Relaxed point defects in KC (I41/acd)

Each is one defect in a periodic cell, named by the atoms that it adds and removes. Nearby atoms may have rearranged, and its site needn't be the most stable one. Unless it was free, the lattice is the bulk crystal's, which may come from another functional.

One K vacancy (C32K31, charge -1), loosely relaxed in r2SCAN+rVV10:
63
Lattice="-7.5568 -7.5568 0 7.5568 -7.5568 0 0 0 14.4577" pbc="T T T"
K 1.905 -7.073 0.025
K -1.925 -4.22 0.05
K -5.706 -7.13 0.14
C -4.05 -9.099 1.496
C -0.498 -13.581 1.663
C 0.374 -12.674 1.675
C -3.217 -9.974 1.848
C 3.369 -8.976 1.788
C -0.454 -6.098 1.838
C 0.446 -5.213 1.809
C 4.214 -9.907 1.851
K 2.319 -11.557 3.601
K -1.399 -11.394 3.615
K -2.517 -7.586 3.612
K 1.48 -7.572 3.609
K 5.484 -7.571 3.61
K -1.413 -3.76 3.644
K 2.32 -3.599 3.619
C 0.459 -9.92 5.416
C -0.432 -9.032 5.4
C 3.372 -6.156 5.412
C 4.221 -5.223 5.404
C -3.223 -5.132 5.441
C 0.385 -2.454 5.537
C -4.056 -6.058 5.649
C -0.483 -1.544 5.553
K -5.695 -7.995 7.049
K 1.9 -11.792 7.241
K -1.905 -10.896 7.187
K 1.918 -8.047 7.193
K 5.648 -7.151 7.227
K -1.839 -7.147 7.227
K 1.895 -4.277 7.223
K -1.887 -3.38 7.324
C 0.42 -13.667 9.031
C -0.475 -12.782 9.018
C -4.255 -9.887 9.002
C -3.345 -9.014 9.024
C 0.446 -6.148 9.005
C 3.304 -9.9 9.094
C 4.193 -9.01 9.09
C -0.443 -5.267 9.144
K -2.361 -11.33 10.799
K -1.491 -7.554 10.837
K 2.287 -7.552 10.839
K -5.24 -7.55 10.833
K 6.095 -7.542 10.84
K 1.417 -3.736 10.824
K 1.414 -11.364 10.856
K -2.357 -3.775 10.893
C -0.454 -9.844 12.55
C -3.349 -6.088 12.641
C 4.186 -6.091 12.597
C 3.292 -5.205 12.595
C 0.404 -1.441 12.612
C 0.438 -8.964 12.666
C -4.262 -5.222 12.675
C -0.486 -2.329 12.683
K -1.924 -11.712 14.391
K -1.85 -7.955 14.435
K 5.627 -7.965 14.448
K 1.853 -3.331 14.431
K 1.878 -10.84 14.455

One C vacancy (C31K32, charge -2), relaxed in r2SCAN+rVV10:
63
Lattice="-7.5568 -7.5568 0 7.5568 -7.5568 0 0 0 14.4577" pbc="T T T"
K -1.897 -8.016 0.016
K 1.938 -7.156 0.021
K -1.946 -4.192 0.017
K 1.883 -3.319 0.016
K -1.885 -11.806 0.051
K 1.69 -11.075 0.102
K 5.828 -7.843 0.101
K -5.701 -7.107 0.052
C -0.032 -13.261 1.805
C -3.328 -9.888 1.807
C 4.202 -9.916 1.808
C -4.228 -9.007 1.803
C 3.31 -9.027 1.808
C -0.443 -6.12 1.808
C 0.442 -5.222 1.808
K 2.148 -11.535 3.514
K 5.39 -7.394 3.516
K -1.44 -11.368 3.554
K -6.135 -7.559 3.557
K -2.35 -7.564 3.599
K 1.48 -7.611 3.6
K 2.349 -3.785 3.599
K -1.487 -3.736 3.598
C 0.444 -9.843 5.471
C -0.451 -8.956 5.468
C -4.167 -6.129 5.49
C 3.292 -6.134 5.467
C -3.299 -5.216 5.461
C 4.157 -5.218 5.497
C 0.447 -2.395 5.471
C -0.451 -1.512 5.486
K 1.872 -11.789 7.184
K -1.88 -10.897 7.194
K -5.683 -8.003 7.196
K 1.895 -8.012 7.235
K -1.887 -7.111 7.239
K 5.678 -7.114 7.188
K 1.886 -4.235 7.245
K -1.907 -3.34 7.238
C 0.442 -13.674 9.035
C -0.448 -12.784 9.034
C -4.224 -9.895 9.033
C 3.327 -9.9 9.038
C -3.334 -9.004 9.033
C 4.217 -9.01 9.038
C 0.44 -6.121 9.036
C -0.449 -5.23 9.038
K -1.449 -7.556 10.833
K 2.325 -7.574 10.836
K -2.34 -3.778 10.836
K 1.437 -3.781 10.827
K -2.336 -11.351 10.87
K 1.431 -11.35 10.887
K -5.228 -7.548 10.869
K 6.111 -7.545 10.885
C -0.464 -9.829 12.582
C 0.45 -8.962 12.614
C -3.292 -6.117 12.601
C 4.157 -6.117 12.586
C -4.179 -5.223 12.599
C 3.274 -5.219 12.6
C -0.467 -2.377 12.605
C 0.45 -1.513 12.575

One interstitial C atom (C33K32, charge +2), relaxed in r2SCAN+rVV10:
65
Lattice="-7.5568 -7.5568 0 7.5568 -7.5568 0 0 0 14.4577" pbc="T T T"
K -1.786 -4.352 0.132
C -3.506 -8.367 0.682
K -0.579 -8.707 0.951
C -3.763 -9.238 1.58
C 0.244 -12.618 1.724
C -0.586 -13.567 1.77
C 4.104 -9.919 1.759
C 3.181 -9.06 1.796
C 0.59 -5.137 1.804
C -0.28 -6.026 2.006
K 2.221 -11.272 3.644
K 5.105 -7.562 3.617
K -6.279 -7.427 3.645
K -1.503 -11.34 3.729
K -2.371 -7.356 3.657
K -1.5 -3.724 3.657
K 2.337 -3.676 3.659
K 1.513 -7.469 3.789
C -0.574 -8.967 5.287
C -4.324 -6.047 5.317
C 0.353 -9.809 5.432
C 4.178 -5.158 5.379
C 0.442 -2.267 5.383
C -0.48 -1.408 5.358
C 3.328 -6.072 5.54
C -3.4 -5.2 5.45
K 1.862 -11.717 7.228
K -5.669 -7.958 7.199
K 5.64 -7.097 7.217
K -1.894 -3.316 7.247
K -1.934 -10.862 7.259
K 1.829 -7.997 7.308
K -1.933 -7.103 7.306
K 1.823 -4.202 7.267
C -0.434 -12.771 8.995
C -4.207 -9.817 9.006
C 4.201 -9.011 9.015
C 0.462 -13.655 9.052
C 3.31 -9.896 9.102
C 0.366 -6.121 9.124
C -0.521 -5.226 9.146
C -3.303 -8.958 9.189
K 1.475 -11.398 10.808
K -2.27 -11.294 10.796
K -5.315 -7.628 10.773
K 2.332 -7.55 10.832
K 6.059 -7.528 10.768
K -2.336 -3.707 10.845
K 1.457 -3.75 10.787
K -1.417 -7.564 11.099
C 0.324 -1.5 12.544
C 4.224 -6.053 12.591
C 3.364 -5.133 12.616
C -0.288 -9.958 12.71
C 0.609 -9.073 12.748
C -3.996 -5.62 12.666
C -0.533 -2.392 12.781
C -3.582 -6.563 13.416
C -3.032 -7.485 14.233
K -1.985 -11.72 14.328
K 1.853 -3.311 14.341
K 2.073 -11.066 14.373
K 5.476 -8.043 14.415
K -6.194 -7.178 14.404
K 2.039 -6.992 14.424

One interstitial C atom (C33K32, charge +4), loosely relaxed in r2SCAN+rVV10:
65
Lattice="-7.5568 -7.5568 0 7.5568 -7.5568 0 0 0 14.4577" pbc="T T T"
K -5.976 -6.989 0.015
K -1.698 -3.88 0.094
C -2.499 -7.211 0.494
C -3.056 -8.4 1.023
C -1.382 -6.653 1.159
K -0.018 -9.396 1.268
C 0.307 -12.453 1.631
C -3.472 -9.424 1.626
C 4.064 -9.739 1.726
C 3.049 -8.99 1.717
C -0.476 -13.429 1.8
C -0.426 -6.116 1.776
K 2.312 -11.299 3.596
K 5.102 -7.56 3.592
K 2.395 -3.697 3.609
K -1.623 -3.74 3.656
K -1.498 -11.413 3.779
K 1.439 -7.462 3.778
K -6.376 -7.31 3.752
K -2.445 -7.557 3.896
C 0.424 -2.306 5.179
C 0.391 -9.817 5.26
C -0.513 -1.48 5.345
C -0.531 -8.975 5.433
C -4.342 -6.075 5.41
C 3.255 -6.058 5.438
C -3.401 -5.237 5.423
C 4.129 -5.151 5.399
K 1.803 -11.716 7.147
K -5.78 -8.002 7.22
K 5.577 -7.106 7.197
K 1.762 -4.194 7.21
K -1.934 -3.335 7.231
K -1.995 -10.829 7.256
K 1.793 -7.981 7.272
K -2.008 -7.103 7.402
C -0.492 -12.76 8.934
C 0.423 -13.614 9.018
C 3.294 -9.899 9.017
C -4.261 -9.793 8.974
C 4.19 -9.014 9.033
C 0.34 -6.111 9.107
C -0.545 -5.214 9.138
C -3.347 -8.976 9.279
K 1.292 -11.213 10.625
K 1.395 -3.694 10.737
K -2.327 -11.315 10.797
K -5.253 -7.453 10.8
K 2.328 -7.518 10.801
K 6.054 -7.48 10.779
K -2.343 -3.697 10.843
K -1.408 -7.57 11.144
C 4.139 -6.01 12.578
C 3.264 -5.106 12.61
C 0.402 -1.272 12.646
C -0.308 -9.964 12.733
C 0.615 -9.105 12.744
C -0.449 -2.2 12.668
C -3.565 -5.836 12.93
C -3.061 -6.538 13.845
K 2.293 -11.072 14.146
K 2.205 -2.938 14.054
K -1.982 -11.724 14.293
K 1.831 -6.966 14.298
K 5.52 -7.827 14.41

One interstitial C atom (C33K32, charge -2), relaxed in r2SCAN+rVV10:
65
Lattice="-7.5568 -7.5568 0 7.5568 -7.5568 0 0 0 14.4577" pbc="T T T"
K -1.977 -11.839 0.008
K -1.902 -8.04 0.037
K -5.85 -7.132 0.037
K 1.908 -7.093 0.044
K -1.991 -4.241 0.048
K 1.793 -3.267 0.041
K 1.776 -11.024 0.207
C -0.814 -14.079 1.169
C -0.017 -13.225 1.797
C -3.355 -9.863 1.809
C 4.197 -9.87 1.813
C -4.25 -8.976 1.813
C 3.306 -8.979 1.813
C -0.467 -6.09 1.791
C 0.435 -5.212 1.843
C 0.83 -12.417 2.422
K 5.363 -7.438 3.396
K -1.383 -11.236 3.61
K 1.436 -7.571 3.589
K -2.397 -7.461 3.589
K -6.096 -7.365 3.574
K 2.376 -3.757 3.59
K -1.426 -3.667 3.575
K 2.516 -11.039 3.926
C -0.491 -8.907 5.406
C 3.367 -6.104 5.379
C 0.503 -2.336 5.443
C -0.363 -1.422 5.44
C -3.193 -5.165 5.528
C 4.229 -5.191 5.468
C -4.044 -6.089 5.616
C 0.441 -9.7 5.702
K 5.728 -7.098 7.147
K 1.901 -11.784 7.23
K -1.842 -10.891 7.209
K -5.614 -7.986 7.203
K 2.015 -7.936 7.249
K 1.921 -4.232 7.195
K -1.829 -7.149 7.266
K -1.788 -3.308 7.258
C 0.473 -13.685 9.036
C -0.419 -12.797 9.028
C -4.186 -9.915 8.987
C 4.254 -9.024 9.004
C 0.485 -6.14 9.038
C -0.406 -5.251 9.044
C 3.367 -9.914 9.081
C -3.299 -9.027 9.081
K 2.276 -7.674 10.839
K 6.134 -7.55 10.848
K -2.347 -3.866 10.831
K 1.5 -3.831 10.815
K -2.326 -11.376 10.853
K 1.436 -11.389 10.927
K -5.225 -7.602 10.866
K -1.427 -7.573 10.88
C 4.045 -6.094 12.369
C 0.436 -1.626 12.447
C -0.468 -9.885 12.592
C -3.321 -6.165 12.643
C -4.239 -5.302 12.628
C -0.492 -2.469 12.559
C 0.443 -9.022 12.707
C 3.245 -5.174 12.682
K 5.352 -8.204 14.133

One interstitial C atom (C33K32, charge -4), loosely relaxed in r2SCAN+rVV10:
65
Lattice="-7.5568 -7.5568 0 7.5568 -7.5568 0 0 0 14.4577" pbc="T T T"
K 2.124 -11.079 0.149
K -5.538 -6.976 0.131
K -2.008 -4.347 0.126
K -2.124 -7.805 0.154
C -0.504 -13.66 1.809
C 0.166 -12.59 1.765
C -3.363 -9.989 1.797
C 4.407 -9.608 1.823
C -4.399 -9.272 1.841
C 3.349 -8.92 1.811
C -0.175 -6.295 1.782
C -3.774 -5.667 1.812
C 0.52 -5.242 1.804
K -1.654 -4.023 3.444
K 2.451 -11.441 3.477
K -2.468 -7.452 3.482
K -5.901 -7.307 3.454
K -1.489 -11.228 3.635
K 1.488 -7.657 3.643
K 5.313 -7.523 3.631
K 2.238 -3.81 3.634
C 3.345 -6.121 5.446
C 4.214 -5.21 5.444
C 0.405 -2.368 5.418
C -0.416 -1.411 5.417
C 0.439 -9.909 5.464
C -0.426 -8.992 5.475
C -3.359 -5.205 5.635
C -4.206 -6.135 5.673
K -1.885 -10.9 7.241
K -5.716 -8.032 7.249
K 1.89 -8.006 7.241
K 5.669 -7.108 7.23
K 1.883 -4.235 7.225
K -1.852 -3.323 7.231
K 1.88 -11.756 7.27
K -1.891 -7.149 7.261
C 0.413 -13.668 9.039
C -0.482 -12.776 9.045
C -4.246 -9.926 9.03
C 3.331 -9.86 9.044
C -3.331 -9.054 9.04
C 4.244 -8.987 9.027
C 0.482 -6.132 9.041
C -0.416 -5.243 9.019
K -2.341 -11.339 10.849
K 1.421 -11.303 10.841
K -5.256 -7.575 10.817
K -1.431 -7.597 10.834
K 2.34 -7.57 10.849
K 6.108 -7.567 10.84
K -2.292 -3.786 10.797
K 1.443 -3.793 10.837
C -3.32 -6.098 12.414
C -4.236 -5.235 12.422
C 4.231 -6.111 12.625
C 3.323 -5.239 12.62
C -0.455 -2.339 12.602
C 0.455 -1.467 12.597
C -0.49 -9.849 12.653
C 0.476 -9.039 12.651
K -1.916 -11.7 14.42
K 5.787 -7.951 14.422
K 1.914 -7.204 14.43
K 1.792 -3.386 14.426

One interstitial C atom (C33K32, charge +1, atomic moments summing to 0.5 μB), loosely relaxed in r2SCAN+rVV10:
65
Lattice="-7.5568 -7.5568 0 7.5568 -7.5568 0 0 0 14.4577" pbc="T T T"
K 2.086 -7.019 0.021
K -1.815 -4.471 0.087
C -3.621 -8.304 0.689
K -0.754 -8.577 0.809
C -3.797 -9.169 1.629
C -0.576 -13.571 1.801
C 0.253 -12.62 1.763
C 4.167 -9.957 1.779
C 3.274 -9.068 1.847
C 0.635 -5.119 1.775
C -0.205 -6.017 2.045
K 2.245 -11.296 3.638
K -6.141 -7.505 3.572
K 5.163 -7.542 3.625
K -2.358 -7.366 3.618
K -1.45 -3.742 3.632
K 2.377 -3.635 3.586
K -1.529 -11.252 3.67
K 1.539 -7.503 3.787
C 4.176 -5.153 5.345
C 0.361 -9.811 5.423
C -0.566 -8.958 5.359
C -4.298 -6.067 5.372
C -3.388 -5.198 5.444
C 0.467 -2.266 5.364
C -0.45 -1.401 5.372
C 3.335 -6.066 5.556
K 1.839 -11.734 7.211
K -1.961 -10.868 7.25
K -5.691 -7.966 7.229
K 5.634 -7.096 7.208
K -1.904 -3.311 7.226
K 1.796 -7.987 7.325
K -1.974 -7.115 7.343
K 1.798 -4.207 7.252
C -0.449 -12.775 8.978
C -4.226 -9.851 9.003
C 3.31 -9.898 9.041
C 4.193 -8.999 9.013
C 0.44 -13.665 9.052
C -0.521 -5.22 9.101
C -3.331 -8.988 9.215
C 0.34 -6.138 9.168
K 1.525 -11.441 10.825
K -2.245 -11.292 10.816
K -5.305 -7.611 10.842
K 6.063 -7.54 10.783
K 1.451 -3.778 10.816
K -2.368 -3.743 10.846
K 2.321 -7.568 10.858
K -1.528 -7.536 11.234
C 0.284 -1.518 12.55
C 4.254 -6.08 12.628
C -4.062 -5.542 12.59
C 3.396 -5.157 12.611
C -0.234 -9.986 12.679
C -0.529 -2.46 12.748
C 0.627 -9.068 12.753
C -3.676 -6.49 13.36
C -3.19 -7.459 14.17
K 1.92 -3.246 14.347
K -1.981 -11.67 14.361
K 2.101 -11.08 14.388
K 5.537 -8.081 14.431
K -6.19 -7.141 14.387

One interstitial C atom (C33K32, charge -1, atomic moments summing to 0.5 μB), loosely relaxed in r2SCAN+rVV10:
65
Lattice="-7.5568 -7.5568 0 7.5568 -7.5568 0 0 0 14.4577" pbc="T T T"
K -1.867 -8.054 0.024
K 1.938 -7.065 0.039
K -1.932 -4.267 0.04
K 1.87 -3.276 0.024
K -1.813 -11.846 0.064
K -5.747 -7.046 0.063
C -0.929 -14.161 1.791
C 0.004 -13.223 1.807
C 0.938 -12.286 1.822
C -3.331 -9.89 1.808
C 4.228 -9.889 1.81
C -4.222 -8.998 1.809
C 3.338 -8.999 1.81
C -0.444 -6.109 1.809
C 0.451 -5.223 1.81
K -1.374 -11.403 3.55
K -6.172 -7.472 3.549
K 1.409 -7.594 3.588
K -2.383 -7.532 3.597
K 2.386 -3.793 3.598
K -1.397 -3.735 3.587
K 2.475 -11.166 3.744
K 5.097 -7.708 3.725
C -0.477 -8.986 5.414
C 0.484 -2.339 5.417
C 0.412 -9.868 5.537
C -4.179 -6.092 5.492
C 3.293 -6.12 5.462
C -3.281 -5.208 5.467
C 4.189 -5.236 5.486
C -0.404 -1.454 5.526
K 1.894 -11.791 7.242
K -1.901 -10.891 7.215
K -5.644 -7.996 7.217
K 1.883 -8.001 7.248
K -1.868 -7.12 7.23
K 5.672 -7.095 7.236
K 1.877 -4.214 7.228
K -1.867 -3.33 7.246
C 0.449 -13.671 9.04
C -0.44 -12.78 9.038
C -4.219 -9.892 9.037
C 3.338 -9.894 9.042
C -3.33 -9.002 9.038
C 4.228 -9 9.035
C 0.45 -6.113 9.038
C -0.439 -5.222 9.038
K 1.436 -11.334 10.841
K 6.127 -7.559 10.835
K -1.454 -7.542 10.847
K 2.336 -7.543 10.831
K -2.329 -3.797 10.832
K 1.462 -3.793 10.844
K -2.322 -11.316 10.853
K -5.223 -7.574 10.855
C 4.208 -6.075 12.539
C -4.205 -5.257 12.55
C -0.423 -9.849 12.587
C 0.459 -8.951 12.615
C -0.453 -2.384 12.609
C 0.429 -1.483 12.583
C -3.321 -6.148 12.658
C 3.327 -5.181 12.66
K 2.045 -10.756 14.349
K 5.502 -8.143 14.331

One interstitial C atom (C33K32, charge -3, atomic moments summing to 1.4 μB), relaxed in r2SCAN+rVV10:
65
Lattice="-7.5568 -7.5568 0 7.5568 -7.5568 0 0 0 14.4577" pbc="T T T"
K 2.094 -11.031 0.128
K -2.094 -7.86 0.129
K -5.568 -7.043 0.105
K -1.983 -4.29 0.096
C -0.451 -13.68 1.808
C 0.231 -12.623 1.775
C -3.326 -9.994 1.803
C 4.376 -9.592 1.816
C -4.373 -9.293 1.834
C 3.315 -8.912 1.817
C -0.236 -6.271 1.782
C -3.775 -5.665 1.827
C 0.464 -5.225 1.795
K 2.431 -11.432 3.497
K -2.438 -7.466 3.501
K -5.934 -7.426 3.492
K -1.623 -3.911 3.469
K -1.472 -11.264 3.642
K 1.467 -7.628 3.647
K 5.306 -7.516 3.628
K 2.242 -3.824 3.627
C 0.436 -9.901 5.435
C -0.438 -8.994 5.442
C 3.341 -6.121 5.423
C 4.213 -5.213 5.419
C 0.403 -2.372 5.394
C -0.41 -1.41 5.394
C -4.203 -6.137 5.596
C -3.358 -5.204 5.567
K -1.842 -3.322 7.235
K 1.885 -11.756 7.267
K -1.893 -10.9 7.262
K -5.726 -8.027 7.252
K 1.889 -8.001 7.263
K -1.899 -7.147 7.269
K 5.657 -7.103 7.252
K 1.892 -4.241 7.251
C 0.439 -13.661 9.034
C -0.459 -12.772 9.043
C -4.251 -9.898 9.028
C 3.337 -9.888 9.041
C -3.339 -9.023 9.042
C 4.247 -9.012 9.023
C 0.455 -6.134 9.045
C -0.445 -5.247 9.022
K -2.347 -11.346 10.823
K 1.421 -11.295 10.834
K -5.254 -7.562 10.813
K -1.424 -7.608 10.833
K 2.349 -7.56 10.823
K 6.106 -7.563 10.814
K -2.296 -3.786 10.807
K 1.448 -3.794 10.814
C -3.318 -6.1 12.491
C -4.234 -5.237 12.497
C 4.235 -6.11 12.649
C 3.326 -5.238 12.645
C -0.449 -2.33 12.624
C 0.46 -1.457 12.622
C -0.486 -9.848 12.681
C 0.486 -9.047 12.682
K -1.892 -11.723 14.423
K 5.768 -7.949 14.415
K 1.898 -7.18 14.43
K 1.804 -3.388 14.417

K in place of one C atom (C31K33, charge -1), relaxed in r2SCAN+rVV10:
64
Lattice="-7.5568 -7.5568 0 7.5568 -7.5568 0 0 0 14.4577" pbc="T T T"
K -2.019 -11.847 0.114
K -1.948 -8.078 0.064
K -5.651 -7.135 0.116
K 1.797 -7.12 0.146
K -1.861 -4.336 0.106
K 1.853 -3.36 0.072
K 1.443 -11.234 0.311
K 6.015 -7.768 0.283
C 4.191 -9.923 1.66
C -0.067 -13.28 1.834
C 3.263 -9.075 1.754
C -3.375 -9.919 1.86
C -4.294 -9.057 1.857
C -0.465 -6.188 1.882
C 0.372 -5.246 1.904
K 2.152 -11.514 3.597
K -1.497 -11.425 3.631
K 1.433 -7.676 3.647
K -6.165 -7.545 3.638
K 5.297 -7.442 3.578
K -1.546 -3.717 3.606
K -2.408 -7.61 3.664
K 2.292 -3.8 3.676
C -3.384 -5.221 5.418
C 0.423 -9.907 5.542
C -0.491 -9.042 5.489
C 3.293 -6.221 5.473
C 0.379 -2.393 5.507
C -0.527 -1.519 5.51
C -4.186 -6.169 5.627
C 4.073 -5.238 5.584
K 1.885 -8.071 7.248
K -1.934 -7.189 7.247
K 5.623 -7.154 7.249
K -1.987 -3.371 7.215
K 1.834 -11.835 7.28
K -1.933 -10.934 7.266
K -5.732 -8.061 7.276
K 1.844 -4.245 7.263
C 0.376 -6.183 9.003
C -0.473 -5.257 8.983
C 0.404 -13.718 9.116
C -0.501 -12.843 9.087
C -4.269 -9.943 9.142
C -3.38 -9.053 9.114
C 4.172 -9.059 9.131
C 3.283 -9.949 9.199
K 2.189 -7.541 10.743
K -2.291 -3.928 10.727
K -1.498 -7.609 10.871
K 6.071 -7.533 10.926
K 1.406 -3.844 10.88
K 1.367 -11.487 10.955
K -2.354 -11.381 10.96
K -5.289 -7.63 10.969
C -0.449 -9.733 12.595
C -3.387 -6.098 12.632
C 0.356 -1.712 12.602
C 0.651 -9.126 12.701
C 3.992 -6.398 12.704
C 3.3 -5.345 12.652
C -4.096 -5.059 12.723
C -0.752 -2.312 12.658
K 3.729 -9.514 13.084

C in place of one K atom (C33K31, charge +3), loosely relaxed in r2SCAN+rVV10:
64
Lattice="-7.5568 -7.5568 0 7.5568 -7.5568 0 0 0 14.4577" pbc="T T T"
K -1.929 -7.996 0.002
K 1.852 -3.325 0.035
C 3.416 -9.014 1.817
C -0.425 -6.098 1.848
C 4.26 -9.946 1.918
C 0.469 -5.211 1.931
C -4.252 -9.014 2.024
C 0.074 -13.407 2.098
C -5.05 -8.36 2.715
C 0.776 -14.175 2.793
K 2.24 -11.386 3.52
K -1.407 -3.764 3.536
K 1.564 -7.55 3.614
C -5.925 -7.536 3.606
K -2.224 -7.542 3.615
K 5.359 -7.535 3.592
K -1.42 -11.312 3.677
K 2.228 -3.695 3.729
C 0.76 -0.889 4.433
C -5.046 -6.74 4.529
C 0.047 -1.638 5.116
C -4.248 -6.076 5.216
C 0.467 -9.892 5.308
C 4.267 -5.159 5.289
C -0.429 -9.007 5.371
C 3.43 -6.098 5.399
K 1.852 -11.791 7.198
K 1.86 -8.013 7.223
K -1.926 -7.127 7.232
K -1.827 -10.854 7.28
K -5.633 -8.005 7.281
K 5.667 -7.01 7.251
K -1.72 -3.13 7.269
K 2.113 -4.371 7.405
C -0.407 -5.18 8.795
C 0.435 -13.688 8.946
C 3.404 -9.923 8.906
C 4.247 -8.986 8.93
C -4.211 -9.897 9.037
C -3.344 -8.985 8.993
C -0.423 -12.773 9.05
C 0.422 -6.096 9.051
K 1.469 -11.309 10.797
K -5.256 -7.569 10.843
K -1.435 -7.569 10.845
K 2.37 -7.576 10.844
K 6.115 -7.569 10.828
K -2.309 -3.846 10.784
K -2.307 -11.292 10.892
K 1.472 -3.826 10.897
C 0.422 -9.036 12.649
C -0.43 -2.36 12.62
C -3.348 -6.145 12.692
C 4.242 -6.135 12.72
C -4.213 -5.233 12.655
C 0.425 -1.444 12.734
C 3.403 -5.198 12.792
C -0.418 -9.947 12.882
K 2.069 -10.793 14.313
K -1.728 -11.999 14.403
K 5.631 -8.134 14.383
K -5.645 -7.119 14.398
K -1.838 -4.273 14.398
K 1.847 -7.106 14.456

C in place of one K atom (C33K31, charge -1), loosely relaxed in r2SCAN+rVV10:
64
Lattice="-7.5568 -7.5568 0 7.5568 -7.5568 0 0 0 14.4577" pbc="T T T"
K -1.849 -11.812 0.073
K 1.659 -11.102 0.14
K 1.945 -7.166 0.082
K 5.934 -8.044 0.333
K -5.654 -7.274 0.277
C -3.811 -9.158 1.374
C 3.955 -9.966 1.678
C -0.443 -5.998 1.757
C 0.461 -5.121 1.83
C -0.03 -13.294 1.896
C -3.054 -10 1.929
C 3.127 -9.062 1.971
C 0.096 -14.403 2.536
C 0.154 -0.564 3.032
K -1.458 -3.452 3.429
K 2.081 -3.038 3.492
K 2.151 -11.73 3.627
K -2.454 -7.502 3.564
K 4.988 -7.494 3.646
K -1.439 -11.479 3.746
K 1.304 -7.446 3.688
C 0.042 -1.05 4.306
C -3.115 -5.06 5.291
C -0.107 -1.68 5.422
C 0.425 -9.944 5.499
C -0.442 -9.028 5.467
C 3.219 -6.041 5.499
C 4.101 -5.141 5.54
C -3.959 -5.913 5.69
K -5.638 -7.883 7.016
K 5.811 -7.166 7.133
K 1.703 -4.027 7.1
K -1.841 -7.119 7.243
K -1.855 -3.264 7.163
K 1.95 -11.732 7.301
K -1.906 -10.91 7.28
K 1.911 -7.974 7.261
C 0.454 -13.672 9.024
C -4.278 -9.838 8.962
C 4.269 -8.974 9.006
C -0.389 -5.178 8.984
C -0.447 -12.794 9.098
C 3.373 -9.854 9.124
C -3.327 -9.018 9.076
C 0.476 -6.088 9.075
K -1.4 -7.573 10.824
K -2.307 -3.813 10.83
K 1.482 -3.77 10.832
K 1.49 -11.387 10.909
K -2.347 -11.321 10.869
K -5.251 -7.577 10.863
K 2.373 -7.563 10.89
K 6.101 -7.549 10.925
C -3.313 -6.065 12.539
C -0.398 -9.931 12.64
C 3.387 -5.291 12.614
C -0.445 -2.354 12.625
C 0.478 -9.027 12.661
C 0.447 -1.466 12.682
C 4.271 -6.168 12.823
C -4.295 -5.311 12.771
K -1.78 -7.891 14.369
K -1.956 -4.181 14.431
K 1.935 -3.363 14.44

C in place of one K atom (C33K31, charge +2, atomic moments summing to 0.4 μB), loosely relaxed in r2SCAN+rVV10:
64
Lattice="-7.5568 -7.5568 0 7.5568 -7.5568 0 0 0 14.4577" pbc="T T T"
K -1.932 -8.012 0.031
K 1.89 -3.315 0.022
C -0.384 -6.102 1.71
C 4.227 -9.928 1.792
C 3.383 -8.993 1.838
C 0.504 -5.211 1.788
C 0.101 -13.35 2.003
C -4.258 -9.002 2.038
C 0.77 -14.122 2.715
C -5.084 -8.337 2.692
K -1.232 -3.589 3.422
C -5.985 -7.512 3.564
K 5.295 -7.507 3.554
K 2.423 -11.359 3.675
K -1.365 -11.292 3.668
K 1.487 -7.462 3.663
K -2.212 -7.333 3.7
K 2.186 -3.713 3.778
C 0.636 -0.796 4.373
C -5.139 -6.746 4.526
C -0.128 -1.393 5.153
C -0.442 -9.067 5.34
C 4.28 -5.147 5.257
C 0.508 -9.898 5.352
C -4.416 -6.201 5.377
C 3.503 -6.126 5.424
K 1.906 -11.797 7.249
K -1.853 -10.861 7.238
K 1.888 -8.031 7.214
K 5.737 -7.086 7.17
K -1.878 -7.034 7.191
K -5.689 -8.058 7.269
K -1.597 -3.226 7.283
K 2.047 -4.476 7.387
C 4.292 -9.019 8.917
C 0.437 -13.695 8.986
C -0.427 -12.78 9.034
C -4.223 -9.921 9.01
C 3.412 -9.918 8.983
C -3.358 -9.003 8.98
C 0.474 -6.168 9.131
C -0.4 -5.261 9.084
K -2.309 -11.318 10.846
K 1.463 -11.33 10.822
K -5.234 -7.577 10.82
K 2.392 -7.627 10.847
K 6.122 -7.588 10.796
K -2.328 -3.83 10.825
K -1.449 -7.6 10.852
K 1.489 -3.827 10.909
C -0.42 -2.344 12.631
C 0.432 -9.083 12.659
C -3.377 -6.171 12.696
C 4.266 -6.151 12.694
C -4.231 -5.245 12.675
C 0.45 -1.437 12.711
C 3.438 -5.203 12.775
C -0.447 -9.965 12.854
K -1.753 -11.979 14.408
K 1.992 -10.87 14.414
K 5.641 -8.123 14.38
K -5.64 -7.138 14.396
K 1.871 -7.142 14.427
K -1.851 -4.278 14.383
